Relaxed structures: P-6m2 WC(10-11) on I4/mmm NbPd3(101)

6 cells of WC(10-11) on 4 of NbPd3(101), with [10-1-2] along [010]; the film is strained by +2.8% and +2.1% in the plane and −1.1% along its normal. The learned potential PET-MAD placed the film on the substrate, for up to three pairs of terminations. DFT then relaxed up to 6 Å on each side of the interface, with the rest of the substrate held and the rest of the film rigid, and the same atoms of each slab alone.

The interface (42 C, 16 Nb, 48 Pd and 42 W atoms), relaxed in r2SCAN+rVV10:
148
Lattice="-7.7926 0 0 0 -8.8942 0 0 0 40.32" pbc="T T F"
Pd -5.848 -8.638 7.122
Pd -1.951 -8.638 7.122
Pd -3.899 -4.19 7.122
Pd -0.003 -4.19 7.122
Pd -5.846 -5.961 7.867
Pd -1.95 -5.961 7.867
Pd -3.898 -1.514 7.867
Pd -0.002 -1.514 7.867
Pd -3.898 -7.741 8.762
Pd -0.002 -7.741 8.762
Pd -5.846 -3.294 8.762
Pd -1.95 -3.294 8.762
Nb -3.899 -5.114 9.5
Nb -0.003 -5.114 9.5
Nb -5.847 -0.667 9.5
Nb -1.951 -0.667 9.5
Pd -5.846 -6.92 10.501
Pd -1.95 -6.92 10.501
Pd -3.898 -2.473 10.501
Pd -0.002 -2.473 10.501
Pd -3.899 -8.704 11.348
Pd -0.002 -8.704 11.348
Pd -5.847 -4.257 11.348
Pd -1.95 -4.257 11.348
Pd -3.896 -6.064 12.2
Pd 0 -6.064 12.2
Pd -5.845 -1.617 12.2
Pd -1.948 -1.617 12.2
Nb -5.845 -7.861 13.075
Nb -1.948 -7.861 13.075
Nb -3.896 -3.414 13.075
Nb 0 -3.414 13.075
Pd -5.845 -5.211 13.951
Pd -1.948 -5.211 13.951
Pd -3.896 -0.763 13.951
Pd 0 -0.763 13.951
Pd -7.783 -7.02 14.826
Pd -3.885 -7.013 14.8
Pd -5.858 -2.552 14.842
Pd -1.934 -2.548 14.824
Pd -3.914 -4.28 15.632
Pd -5.812 -8.815 15.724
Pd -1.951 -8.821 15.7
Pd -7.779 -4.342 15.661
Nb -5.805 -6.185 16.511
Nb -1.982 -6.15 16.534
Nb -7.748 -1.706 16.639
Nb -3.929 -1.706 16.665
Pd -7.76 -8.062 17.448
Pd -3.849 -7.933 17.426
Pd -1.881 -3.476 17.434
Pd -5.995 -3.411 17.555
Pd -7.758 -5.497 18.092
Pd -3.898 -5.205 18.08
Pd -2.011 -0.938 18.314
Pd -5.714 -0.736 18.503
Pd -1.914 -7.176 19.21
Pd -5.285 -6.758 19.437
Pd -4.123 -2.821 19.437
Pd -7.775 -2.094 19.517
Nb -2.203 -4.62 19.896
Nb -7.325 -8.025 20.2
Nb -7.183 -4.593 20.317
Nb -3.52 -0.179 20.256
W -5.238 -1.81 21.719
W -1.258 -6.317 21.802
W -5.048 -4.785 21.762
W -1.279 -0.35 21.808
W -5.162 -7.727 21.882
C -6.836 -6.262 21.921
W -1.295 -3.135 21.862
C -2.88 -4.755 21.997
C -2.996 -1.744 22.013
C -2.915 -7.78 22.071
C -6.834 -3.28 22.053
C -6.799 -0.305 22.062
W -7.338 -7.731 23.612
W -3.42 -6.258 23.591
W -7.33 -4.777 23.574
W -3.456 -3.261 23.578
W -7.336 -1.794 23.607
W -3.454 -0.32 23.612
C -1.207 -6.245 23.938
C -5.089 -4.77 23.889
C -5.115 -1.8 23.883
C -1.188 -0.313 23.943
C -5.099 -7.727 23.973
C -1.202 -3.295 23.952
W -1.718 -7.729 25.478
W -5.616 -6.244 25.473
W -1.721 -4.766 25.469
W -5.619 -3.284 25.461
W -1.718 -1.803 25.478
W -5.617 -0.322 25.482
C -7.268 -7.73 25.782
C -3.375 -6.245 25.775
C -7.264 -4.765 25.767
C -3.38 -3.281 25.767
C -7.268 -1.804 25.781
C -3.378 -0.322 25.781
W -3.894 -7.731 27.325
W -7.791 -6.249 27.325
W -3.894 -4.767 27.325
W -7.791 -3.284 27.325
W -3.894 -1.802 27.325
W -7.791 -0.32 27.325
C -1.657 -7.728 27.643
C -5.554 -6.246 27.643
C -1.657 -4.764 27.643
C -5.554 -3.281 27.643
C -1.657 -1.799 27.643
C -5.554 -0.317 27.643
W -6.071 -7.731 29.195
W -2.175 -6.249 29.195
W -6.071 -4.766 29.195
W -2.175 -3.284 29.195
W -6.071 -1.802 29.195
W -2.175 -0.319 29.195
C -3.825 -7.73 29.5
C -7.722 -6.248 29.5
C -3.825 -4.765 29.5
C -7.722 -3.283 29.5
C -3.825 -1.8 29.5
C -7.722 -0.318 29.5
W -0.458 -7.73 31.08
W -4.354 -6.248 31.08
W -0.458 -4.765 31.08
W -4.354 -3.283 31.08
W -0.458 -1.801 31.08
W -4.354 -0.318 31.08
C -6.019 -7.73 31.369
C -2.123 -6.248 31.369
C -6.019 -4.765 31.369
C -2.123 -3.283 31.369
C -6.019 -1.801 31.369
C -2.123 -0.318 31.369
W -2.7 -7.73 32.894
W -6.596 -6.248 32.894
W -2.7 -4.765 32.894
W -6.596 -3.283 32.894
W -2.7 -1.8 32.894
W -6.596 -0.318 32.894
C -0.338 -7.727 33.178
C -4.234 -6.244 33.178
C -0.338 -4.762 33.178
C -4.234 -3.28 33.178
C -0.338 -1.797 33.178
C -4.234 -0.315 33.178

The strained slab of P-6m2 WC(10-11) alone (42 C and 42 W atoms), relaxed in r2SCAN+rVV10:
84
Lattice="-7.7926 0 0 0 -8.8942 0 0 0 25.6" pbc="T T F"
W -5.178 -7.74 7.129
W -1.282 -6.258 7.129
W -5.178 -4.775 7.129
W -1.282 -3.293 7.129
W -5.178 -1.81 7.129
W -1.282 -0.328 7.129
C -2.874 -7.74 7.348
C -6.77 -6.258 7.348
C -2.873 -4.775 7.348
C -6.77 -3.293 7.348
C -2.874 -1.81 7.348
C -6.77 -0.328 7.348
W -7.314 -7.74 8.888
W -3.418 -6.258 8.888
W -7.314 -4.775 8.888
W -3.418 -3.293 8.888
W -7.314 -1.811 8.888
W -3.418 -0.328 8.888
C -5.086 -7.74 9.187
C -1.189 -6.258 9.187
C -5.086 -4.775 9.187
C -1.189 -3.293 9.187
C -5.086 -1.811 9.187
C -1.189 -0.328 9.187
W -1.705 -7.74 10.756
W -5.601 -6.257 10.756
W -1.705 -4.775 10.756
W -5.601 -3.293 10.756
W -1.705 -1.81 10.756
W -5.601 -0.328 10.756
C -7.255 -7.74 11.059
C -3.359 -6.258 11.059
C -7.255 -4.776 11.059
C -3.359 -3.293 11.059
C -7.255 -1.811 11.059
C -3.359 -0.328 11.059
W -3.881 -7.74 12.609
W -7.777 -6.258 12.609
W -3.881 -4.776 12.609
W -7.777 -3.293 12.609
W -3.881 -1.811 12.609
W -7.777 -0.329 12.609
C -1.644 -7.738 12.927
C -5.54 -6.255 12.927
C -1.644 -4.773 12.927
C -5.54 -3.291 12.927
C -1.644 -1.808 12.927
C -5.54 -0.326 12.927
W -6.058 -7.74 14.479
W -2.161 -6.258 14.479
W -6.058 -4.776 14.479
W -2.161 -3.293 14.479
W -6.058 -1.811 14.479
W -2.161 -0.328 14.479
C -3.812 -7.739 14.784
C -7.708 -6.257 14.784
C -3.812 -4.774 14.784
C -7.708 -3.292 14.784
C -3.812 -1.81 14.784
C -7.708 -0.327 14.784
W -0.444 -7.739 16.364
W -4.34 -6.257 16.364
W -0.444 -4.774 16.364
W -4.34 -3.292 16.364
W -0.444 -1.81 16.364
W -4.34 -0.327 16.364
C -6.006 -7.739 16.653
C -2.11 -6.257 16.653
C -6.006 -4.774 16.653
C -2.11 -3.292 16.653
C -6.006 -1.81 16.653
C -2.11 -0.327 16.653
W -2.686 -7.739 18.178
W -6.582 -6.257 18.178
W -2.686 -4.774 18.178
W -6.582 -3.292 18.178
W -2.686 -1.81 18.178
W -6.582 -0.327 18.178
C -0.325 -7.736 18.462
C -4.221 -6.253 18.462
C -0.325 -4.771 18.462
C -4.221 -3.289 18.462
C -0.325 -1.806 18.462
C -4.221 -0.324 18.462

The interface (42 C, 16 Nb, 48 Pd and 42 W atoms), relaxed in r2SCAN+rVV10:
148
Lattice="-7.7926 0 0 0 -8.8942 0 0 0 40.32" pbc="T T F"
Pd -5.847 -5.935 7.055
Pd -1.951 -5.935 7.055
Pd -3.899 -1.488 7.055
Pd -0.003 -1.488 7.055
Pd -3.897 -7.774 7.912
Pd -0.001 -7.774 7.912
Pd -5.845 -3.327 7.912
Pd -1.949 -3.327 7.912
Nb -7.79 -5.095 8.674
Nb -3.894 -5.095 8.674
Nb -5.842 -0.648 8.674
Nb -1.946 -0.648 8.674
Pd -5.845 -6.916 9.644
Pd -1.949 -6.916 9.644
Pd -3.897 -2.469 9.644
Pd -0.001 -2.469 9.644
Pd -3.899 -8.697 10.495
Pd -0.003 -8.697 10.495
Pd -5.847 -4.25 10.495
Pd -1.951 -4.25 10.495
Pd -3.896 -6.042 11.339
Pd 0 -6.042 11.339
Pd -5.844 -1.595 11.339
Pd -1.948 -1.595 11.339
Nb -5.845 -7.861 12.212
Nb -1.948 -7.861 12.212
Nb -3.896 -3.414 12.212
Nb 0 -3.414 12.212
Pd -5.845 -5.211 13.088
Pd -1.948 -5.211 13.088
Pd -3.896 -0.763 13.088
Pd 0 -0.763 13.088
Pd -3.896 -7.007 13.963
Pd 0 -7.007 13.963
Pd -5.845 -2.56 13.963
Pd -1.948 -2.56 13.963
Pd -5.856 -8.822 14.836
Pd -1.938 -8.824 14.84
Pd -3.895 -4.327 14.783
Pd -0.003 -4.334 14.855
Nb -5.85 -6.122 15.7
Nb -1.942 -6.125 15.707
Nb -3.901 -1.756 15.696
Nb -0.002 -1.743 15.74
Pd -7.79 -7.96 16.547
Pd -3.905 -7.981 16.508
Pd -5.825 -3.487 16.632
Pd -1.974 -3.481 16.639
Pd -3.9 -5.306 17.263
Pd -0.022 -5.303 17.436
Pd -5.706 -0.926 17.493
Pd -2.102 -0.922 17.508
Pd -2.032 -7.136 18.241
Pd -5.77 -7.11 18.264
Pd -0.002 -2.708 18.416
Pd -3.909 -2.868 18.763
Nb -7.784 -0.122 18.93
Nb -3.93 -8.729 19.258
Pd -0.015 -6.625 19.742
Pd -3.848 -5.837 19.747
Nb -1.6 -4.329 19.836
Pd -5.944 -1.589 20.114
Pd -1.897 -1.542 20.107
Nb -6.084 -4.376 20.189
W -0.059 -8.616 21.821
W -3.937 -7.168 21.875
W -3.917 -4.149 21.851
W -0.057 -2.695 21.869
W -3.946 -1.164 21.874
W -0.065 -5.656 21.98
C -5.584 -2.71 22.028
C -5.6 -5.592 22.105
C -1.689 -4.188 22.062
C -5.59 -8.608 22.181
C -1.729 -7.162 22.229
C -1.666 -1.21 22.175
W -2.221 -8.619 23.685
W -6.112 -7.131 23.666
W -2.232 -5.66 23.686
W -6.108 -4.159 23.684
W -2.219 -2.693 23.677
W -6.128 -1.208 23.664
C -7.765 -8.622 23.99
C -3.894 -7.132 24.006
C -3.886 -4.164 24
C -7.783 -2.702 23.992
C -3.893 -1.202 23.989
C -7.783 -5.645 24.064
W -4.402 -2.689 25.545
W -0.502 -1.209 25.548
W -4.407 -8.616 25.556
W -0.499 -7.139 25.561
W -4.399 -5.65 25.555
W -0.506 -4.17 25.564
C -6.06 -1.206 25.848
C -2.166 -8.619 25.859
C -6.058 -7.137 25.857
C -2.161 -5.655 25.864
C -6.052 -4.169 25.856
C -2.162 -2.687 25.855
W -6.575 -8.619 27.407
W -2.679 -7.137 27.407
W -6.575 -5.654 27.407
W -2.679 -4.172 27.407
W -6.575 -2.69 27.407
W -2.679 -1.207 27.407
C -4.338 -8.616 27.724
C -0.442 -7.134 27.724
C -4.338 -5.651 27.724
C -0.442 -4.169 27.724
C -4.338 -2.687 27.724
C -0.442 -1.204 27.724
W -0.96 -8.619 29.276
W -4.856 -7.136 29.276
W -0.96 -5.654 29.276
W -4.856 -4.172 29.276
W -0.96 -2.689 29.276
W -4.856 -1.207 29.276
C -6.507 -8.618 29.581
C -2.61 -7.135 29.581
C -6.507 -5.653 29.581
C -2.61 -4.17 29.581
C -6.507 -2.688 29.581
C -2.61 -1.206 29.581
W -3.139 -8.618 31.161
W -7.035 -7.135 31.161
W -3.139 -5.653 31.161
W -7.035 -4.171 31.161
W -3.139 -2.688 31.161
W -7.035 -1.206 31.161
C -0.908 -8.618 31.45
C -4.804 -7.135 31.45
C -0.908 -5.653 31.45
C -4.804 -4.171 31.45
C -0.908 -2.688 31.45
C -4.804 -1.206 31.45
W -5.381 -8.618 32.975
W -1.484 -7.135 32.975
W -5.381 -5.653 32.975
W -1.484 -4.17 32.975
W -5.381 -2.688 32.975
W -1.484 -1.206 32.975
C -3.019 -8.614 33.259
C -6.915 -7.132 33.259
C -3.019 -5.649 33.259
C -6.915 -4.167 33.259
C -3.019 -2.685 33.259
C -6.915 -1.202 33.259

The interface (42 C, 16 Nb, 48 Pd and 42 W atoms), relaxed in r2SCAN+rVV10:
148
Lattice="-7.7926 0 0 0 -8.8942 0 0 0 40.32" pbc="T T F"
Pd -5.847 -5.168 7.075
Pd -1.951 -5.168 7.075
Pd -3.899 -0.721 7.075
Pd -0.003 -0.721 7.075
Nb -3.901 -6.774 8.044
Nb -0.004 -6.774 8.044
Nb -5.849 -2.327 8.044
Nb -1.953 -2.327 8.044
Pd -5.846 -8.568 8.683
Pd -1.95 -8.568 8.683
Pd -3.898 -4.12 8.683
Pd -0.002 -4.12 8.683
Pd -5.848 -5.95 9.666
Pd -1.952 -5.95 9.666
Pd -3.9 -1.502 9.666
Pd -0.004 -1.502 9.666
Pd -3.897 -7.763 10.524
Pd 0 -7.763 10.524
Pd -5.845 -3.316 10.524
Pd -1.949 -3.316 10.524
Nb -3.897 -5.107 11.434
Nb -0.001 -5.107 11.434
Nb -5.845 -0.66 11.434
Nb -1.949 -0.66 11.434
Pd -5.845 -6.918 12.264
Pd -1.948 -6.918 12.264
Pd -3.896 -2.47 12.264
Pd 0 -2.47 12.264
Pd -3.896 -8.714 13.139
Pd 0 -8.714 13.139
Pd -5.845 -4.267 13.139
Pd -1.948 -4.267 13.139
Pd -3.896 -6.064 14.015
Pd 0 -6.064 14.015
Pd -5.845 -1.617 14.015
Pd -1.948 -1.617 14.015
Nb -5.852 -7.851 14.835
Nb -1.941 -7.868 14.91
Nb -3.888 -3.435 14.909
Nb -0.007 -3.426 14.911
Pd -3.886 -0.799 15.727
Pd -0.041 -0.791 15.745
Pd -5.825 -5.255 15.771
Pd -1.933 -5.23 15.782
Pd -5.855 -2.583 16.596
Pd -3.88 -7.042 16.678
Pd -0.019 -7.043 16.694
Pd -1.947 -2.625 16.697
Pd -5.853 -8.768 17.312
Pd -1.988 -8.837 17.469
Pd -7.668 -4.407 17.538
Pd -3.942 -4.332 17.534
Nb -1.951 -6.126 18.342
Nb -0.036 -1.71 18.351
Nb -4.092 -1.596 18.353
Nb -5.711 -6.218 18.463
Pd -1.707 -3.758 19.332
Pd -5.83 -3.185 19.398
Pd -0.609 -7.915 19.599
Pd -3.632 -7.844 19.578
Pd -6.045 -0.257 19.843
Pd -2.106 -1.262 19.853
Pd -7.451 -5.447 20.102
Pd -3.869 -5.154 20.12
W -5.606 -7.303 21.78
W -1.784 -5.909 21.805
W -1.706 -2.927 21.844
W -1.717 -8.779 21.892
W -5.666 -4.378 21.896
W -5.606 -1.536 21.872
C -7.233 -8.827 22.117
C -3.397 -7.383 22.149
C -3.355 -1.452 22.149
C -7.242 -5.864 22.168
C -3.36 -4.433 22.151
C -7.301 -2.91 22.205
W -3.887 -8.851 23.646
W -7.773 -7.358 23.643
W -3.894 -5.892 23.665
W -0.004 -4.401 23.671
W -3.868 -2.927 23.654
W -7.77 -1.429 23.652
C -5.551 -7.363 23.935
C -1.669 -5.893 23.947
C -1.662 -8.847 23.991
C -5.564 -4.393 23.994
C -1.661 -2.919 23.98
C -5.556 -1.437 23.982
W -6.063 -8.847 25.524
W -2.168 -7.366 25.529
W -6.068 -5.885 25.529
W -2.171 -4.403 25.53
W -6.061 -2.918 25.539
W -2.166 -1.436 25.534
C -3.824 -8.848 25.832
C -7.721 -7.365 25.828
C -3.829 -5.887 25.835
C -7.724 -4.402 25.84
C -3.824 -2.92 25.835
C -7.718 -1.434 25.835
W -0.447 -8.848 27.383
W -4.343 -7.366 27.383
W -0.447 -5.884 27.383
W -4.343 -4.401 27.383
W -0.447 -2.919 27.383
W -4.343 -1.437 27.383
C -6.002 -8.845 27.701
C -2.106 -7.363 27.701
C -6.002 -5.881 27.701
C -2.106 -4.398 27.701
C -6.002 -2.916 27.701
C -2.106 -1.434 27.701
W -2.623 -8.848 29.253
W -6.52 -7.366 29.253
W -2.623 -5.883 29.253
W -6.52 -4.401 29.253
W -2.623 -2.919 29.253
W -6.52 -1.436 29.253
C -0.378 -8.847 29.557
C -4.274 -7.365 29.557
C -0.378 -5.882 29.557
C -4.274 -4.4 29.557
C -0.378 -2.917 29.557
C -4.274 -1.435 29.557
W -4.803 -8.847 31.137
W -0.906 -7.365 31.137
W -4.803 -5.882 31.137
W -0.906 -4.4 31.137
W -4.803 -2.918 31.137
W -0.906 -1.435 31.137
C -2.572 -8.847 31.426
C -6.468 -7.365 31.426
C -2.572 -5.882 31.426
C -6.468 -4.4 31.426
C -2.572 -2.918 31.426
C -6.468 -1.435 31.426
W -7.044 -8.847 32.951
W -3.148 -7.365 32.951
W -7.044 -5.882 32.951
W -3.148 -4.4 32.951
W -7.044 -2.918 32.951
W -3.148 -1.435 32.951
C -4.683 -8.844 33.235
C -0.786 -7.361 33.235
C -4.683 -5.879 33.235
C -0.786 -4.397 33.235
C -4.683 -2.914 33.235
C -0.786 -1.432 33.235
